Relaxed surfaces of WNi3Pd3Mo2 (Pbcm)

Miller indices refer to the conventional cell with roughly a = 8.0 Å, b = 4.6 Å, c = 13.0 Å. A slab's termination, or an adsorbate's site, needn't be the most stable one. Unless it was free, the lattice is the bulk crystal's, which may come from another functional.

A (100) slab (16 Mo, 24 Ni, 24 Pd and 8 W atoms), relaxed in r2SCAN:
72
Lattice="4.6569 0 0 0 13.0409 0 0 0 29.2931" pbc="T T F"
Pd 4.352 1.116 7.33
Pd 2.585 3.26 7.342
Pd 4.352 5.405 7.33
Pd 2.634 7.636 7.33
Pd 4.4 9.781 7.342
Pd 2.634 11.925 7.33
Mo 2 1.068 8.804
W 0.289 3.26 8.802
Mo 2 5.453 8.804
Mo 0.328 7.588 8.804
W 2.04 9.781 8.802
Mo 0.328 11.973 8.804
Ni 4.236 1.099 10.058
Ni 2.717 3.26 10.062
Ni 4.236 5.422 10.058
Ni 2.75 7.619 10.058
Ni 4.268 9.781 10.062
Ni 2.75 11.942 10.058
Ni 1.911 1.097 11.227
Ni 0.39 3.26 11.223
Ni 1.911 5.424 11.227
Ni 0.417 7.617 11.227
Ni 1.938 9.781 11.223
Ni 0.417 11.944 11.227
Mo 4.327 1.074 12.501
W 2.641 3.26 12.504
Mo 4.327 5.446 12.501
Mo 2.658 7.595 12.501
W 4.344 9.781 12.504
Mo 2.658 11.966 12.501
Pd 1.984 1.092 13.914
Pd 0.32 3.26 13.907
Pd 1.984 5.428 13.914
Pd 0.344 7.613 13.914
Pd 2.009 9.781 13.907
Pd 0.344 11.949 13.914
Pd 4.313 1.092 15.379
Pd 2.648 3.26 15.386
Pd 4.313 5.428 15.379
Pd 2.673 7.613 15.379
Pd 4.337 9.781 15.386
Pd 2.673 11.949 15.379
Mo 1.999 1.074 16.792
W 0.313 3.26 16.789
Mo 1.999 5.446 16.792
Mo 0.33 7.595 16.792
W 2.016 9.781 16.789
Mo 0.33 11.966 16.792
Ni 4.24 1.097 18.066
Ni 2.719 3.26 18.07
Ni 4.24 5.424 18.066
Ni 2.746 7.617 18.066
Ni 4.266 9.781 18.07
Ni 2.746 11.944 18.066
Ni 1.907 1.099 19.235
Ni 0.389 3.26 19.231
Ni 1.907 5.422 19.235
Ni 0.421 7.619 19.235
Ni 1.94 9.781 19.231
Ni 0.421 11.942 19.235
Mo 4.329 1.068 20.489
W 2.617 3.26 20.491
Mo 4.329 5.453 20.489
Mo 2.656 7.588 20.489
W 4.368 9.781 20.491
Mo 2.656 11.973 20.489
Pd 2.023 1.116 21.964
Pd 0.257 3.26 21.951
Pd 2.023 5.405 21.964
Pd 0.305 7.636 21.964
Pd 2.072 9.781 21.951
Pd 0.305 11.925 21.964

A (001) slab (8 Mo, 12 Ni, 12 Pd and 4 W atoms), relaxed in r2SCAN:
36
Lattice="4.6569 0 0 0 8.011 0 0 0 25.6311" pbc="T T F"
Pd 0.499 3.223 7.258
Pd 2.827 4.788 7.258
Ni 0.602 0.565 7.545
Mo 2.871 1.849 7.502
Mo 0.543 6.162 7.502
Ni 2.93 7.446 7.545
W 4.429 1.874 9.512
Pd 2.078 3.294 9.51
Pd 4.406 4.717 9.51
W 2.101 6.137 9.512
Ni 2.048 0.609 9.617
Ni 4.376 7.402 9.617
Ni 0.429 0.593 11.73
Pd 0.375 3.279 11.71
Pd 2.703 4.732 11.71
Ni 2.757 7.418 11.73
Mo 2.683 1.871 11.761
Mo 0.354 6.14 11.761
Ni 1.9 0.593 13.901
Mo 4.303 1.871 13.87
Pd 1.954 3.279 13.921
Pd 4.282 4.732 13.921
Mo 1.974 6.14 13.87
Ni 4.228 7.418 13.901
Ni 0.281 0.609 16.014
Ni 2.609 7.402 16.014
W 2.556 1.874 16.12
Pd 0.251 3.294 16.121
Pd 2.579 4.717 16.121
W 0.227 6.137 16.12
Ni 1.727 0.565 18.086
Mo 4.114 1.849 18.13
Mo 1.786 6.162 18.13
Ni 4.055 7.446 18.086
Pd 1.83 3.223 18.373
Pd 4.158 4.788 18.373

A (010) slab (24 Mo, 36 Ni, 36 Pd and 12 W atoms), relaxed in r2SCAN:
108
Lattice="8.011 0 0 0 13.0409 0 0 0 27.2003" pbc="T T F"
Pd 4.788 7.633 7.353
Pd 4.788 11.928 7.353
Pd 4.784 3.26 7.454
Mo 1.829 7.61 7.642
Ni 7.441 7.637 7.61
Ni 7.441 11.925 7.61
Mo 1.829 11.951 7.642
W 1.833 3.26 7.743
Ni 7.431 3.26 7.685
Pd 3.245 1.08 7.982
Pd 3.245 5.441 7.982
Pd 3.243 9.781 7.973
Mo 6.145 1.041 8.123
Mo 6.145 5.479 8.123
W 6.138 9.781 8.125
Ni 0.597 1.079 8.201
Ni 0.597 5.442 8.201
Ni 0.595 9.781 8.191
Pd 3.301 7.61 9.743
Pd 3.301 11.952 9.743
Ni 0.616 3.26 9.832
Pd 3.289 3.26 9.805
W 6.126 3.26 9.82
Ni 0.612 7.621 9.768
Mo 6.128 7.59 9.796
Ni 0.612 11.941 9.768
Mo 6.128 11.972 9.796
Mo 1.878 1.063 10.401
Pd 4.731 1.093 10.442
Pd 4.731 5.427 10.442
Mo 1.878 5.457 10.401
W 1.885 9.781 10.377
Pd 4.733 9.781 10.417
Ni 7.408 1.1 10.52
Ni 7.408 5.42 10.52
Ni 7.413 9.781 10.499
Ni 7.417 7.617 12.047
Ni 7.417 11.944 12.047
W 1.86 3.26 12.139
Pd 4.732 3.26 12.136
Ni 7.416 3.26 12.081
Mo 1.859 7.592 12.101
Pd 4.723 7.611 12.101
Pd 4.723 11.95 12.101
Mo 1.859 11.969 12.101
Pd 3.257 9.781 12.746
W 6.148 9.781 12.735
Ni 0.589 1.096 12.842
Pd 3.262 1.093 12.779
Mo 6.151 1.073 12.76
Ni 0.589 5.424 12.842
Pd 3.262 5.428 12.779
Mo 6.151 5.448 12.76
Ni 0.59 9.781 12.813
Ni 0.59 3.26 14.387
Ni 0.589 7.617 14.358
Pd 3.262 7.613 14.421
Mo 6.151 7.593 14.441
Ni 0.589 11.944 14.358
Pd 3.262 11.948 14.421
Mo 6.151 11.968 14.441
Pd 3.257 3.26 14.454
W 6.148 3.26 14.465
Mo 1.859 1.072 15.099
Pd 4.723 1.091 15.1
Mo 1.859 5.449 15.099
Pd 4.723 5.429 15.1
W 1.86 9.781 15.061
Pd 4.732 9.781 15.065
Ni 7.416 9.781 15.119
Ni 7.417 1.096 15.153
Ni 7.417 5.424 15.153
Ni 7.413 3.26 16.702
Ni 7.408 7.62 16.68
Ni 7.408 11.941 16.68
W 1.885 3.26 16.823
Pd 4.733 3.26 16.784
Mo 1.878 7.584 16.8
Pd 4.731 7.614 16.759
Pd 4.731 11.948 16.759
Mo 1.878 11.978 16.8
Ni 0.612 1.1 17.432
Mo 6.128 1.069 17.405
Ni 0.612 5.42 17.432
Mo 6.128 5.451 17.405
Ni 0.616 9.781 17.368
Pd 3.289 9.781 17.396
W 6.126 9.781 17.38
Pd 3.301 1.089 17.457
Pd 3.301 5.431 17.457
Ni 0.595 3.26 19.009
Ni 0.597 7.599 18.999
Ni 0.597 11.962 18.999
W 6.138 3.26 19.075
Mo 6.145 7.562 19.077
Mo 6.145 11.999 19.077
Pd 3.243 3.26 19.227
Pd 3.245 7.6 19.218
Pd 3.245 11.961 19.218
W 1.833 9.781 19.457
Ni 7.431 9.781 19.515
Mo 1.829 1.09 19.559
Ni 7.441 1.116 19.59
Mo 1.829 5.431 19.559
Ni 7.441 5.404 19.59
Pd 4.784 9.781 19.746
Pd 4.788 1.113 19.847
Pd 4.788 5.408 19.847

A (201) slab (24 Mo, 36 Ni, 36 Pd and 12 W atoms), relaxed in r2SCAN with the first 70 atoms held:
108
Lattice="4.6569 0 0 0 27.2843 0 0 0 30.5661" pbc="T T F"
W 4.347 9.895 11.637
Ni 1.919 5.356 11.698
Pd 4.314 19.047 11.84
Ni 4.248 0.877 11.851
W 2.018 23.622 11.912
Ni 0.389 3.288 12.333
Mo 2.653 7.805 12.276
Pd 0.343 12.383 12.35
Pd 2.65 16.976 12.481
Ni 2.737 26.064 12.495
Mo 0.325 21.534 12.557
Mo 4.332 5.75 12.907
Ni 1.919 1.22 12.969
Pd 2.007 10.309 12.982
Pd 4.314 14.901 13.113
Ni 4.268 23.996 13.13
Mo 2.003 19.479 13.188
W 2.639 3.662 13.552
Pd 0.343 8.237 13.624
Ni 0.409 26.408 13.613
Pd 2.672 12.814 13.754
W 0.31 17.389 13.826
Ni 2.737 21.928 13.765
Mo 4.332 1.572 14.19
Ni 1.939 24.339 14.248
Pd 1.985 6.15 14.265
Pd 4.335 10.743 14.396
Ni 4.248 19.831 14.409
Mo 2.003 15.301 14.471
Mo 2.653 26.802 14.821
Pd 0.321 4.075 14.897
Ni 0.409 22.271 14.883
Pd 2.672 8.668 15.028
Ni 2.718 17.763 15.045
Mo 0.325 13.246 15.102
Pd 1.985 2.004 15.538
Ni 1.919 20.175 15.527
W 4.347 24.714 15.466
Pd 4.314 6.581 15.669
W 2.018 11.156 15.741
Ni 4.248 15.695 15.68
Mo 2.653 22.624 16.105
Ni 0.389 18.106 16.162
Pd 0.343 27.201 16.179
Pd 2.65 4.51 16.31
Ni 2.737 13.598 16.324
Mo 0.325 9.068 16.386
Mo 4.332 20.569 16.736
Ni 1.919 16.038 16.798
Pd 2.007 25.127 16.811
Pd 4.314 2.435 16.942
Mo 2.003 7.013 17.017
Ni 4.268 11.53 16.959
Ni 0.409 13.942 17.442
W 2.639 18.481 17.381
Pd 0.343 23.055 17.453
Pd 2.672 0.348 17.583
Ni 2.737 9.462 17.594
W 0.31 4.923 17.655
Mo 4.332 16.391 18.019
Ni 1.939 11.873 18.077
Pd 1.985 20.968 18.094
Ni 4.248 7.365 18.238
Pd 4.335 25.561 18.225
Mo 2.003 2.835 18.3
Ni 0.409 9.805 18.712
Mo 2.653 14.336 18.65
Pd 0.321 18.894 18.726
Mo 0.325 0.78 18.931
Ni 2.718 5.297 18.874
Pd 2.641 6.041 7.292
Pd 4.428 3.977 7.89
W 1.812 8.306 8.374
Pd 2.564 2.024 8.579
Mo 0.268 6.481 8.759
Pd 4.383 0.033 9.225
Mo 2.055 4.504 9.378
Ni 4.197 8.875 9.4
Pd 2.613 25.225 9.872
W 0.305 2.516 10.016
Ni 2.731 6.894 10.01
Ni 1.904 9.396 10.501
Pd 4.387 23.187 10.52
Ni 4.267 4.917 10.619
Mo 2.018 0.445 10.666
Ni 0.409 7.363 11.098
Pd 2.617 21.146 11.139
Ni 2.721 2.896 11.229
Mo 0.315 25.704 11.288
Ni 1.899 7.779 19.33
W 4.366 12.259 19.275
Pd 2.036 16.848 19.41
Ni 4.262 3.329 19.465
Mo 2.628 10.194 19.918
Ni 0.365 5.735 19.96
Ni 2.809 1.311 20.078
Pd 0.297 14.738 20.068
Mo 4.32 8.187 20.544
Ni 1.956 3.776 20.589
Pd 2.08 12.7 20.696
Ni 0.519 1.792 21.129
W 2.572 6.209 21.154
Pd 0.262 10.696 21.339
Mo 4.392 4.111 21.83
Pd 2.036 8.628 22.022
Mo 2.937 2.331 22.248
Pd 0.168 6.633 22.633
Pd 2.053 4.722 23.212
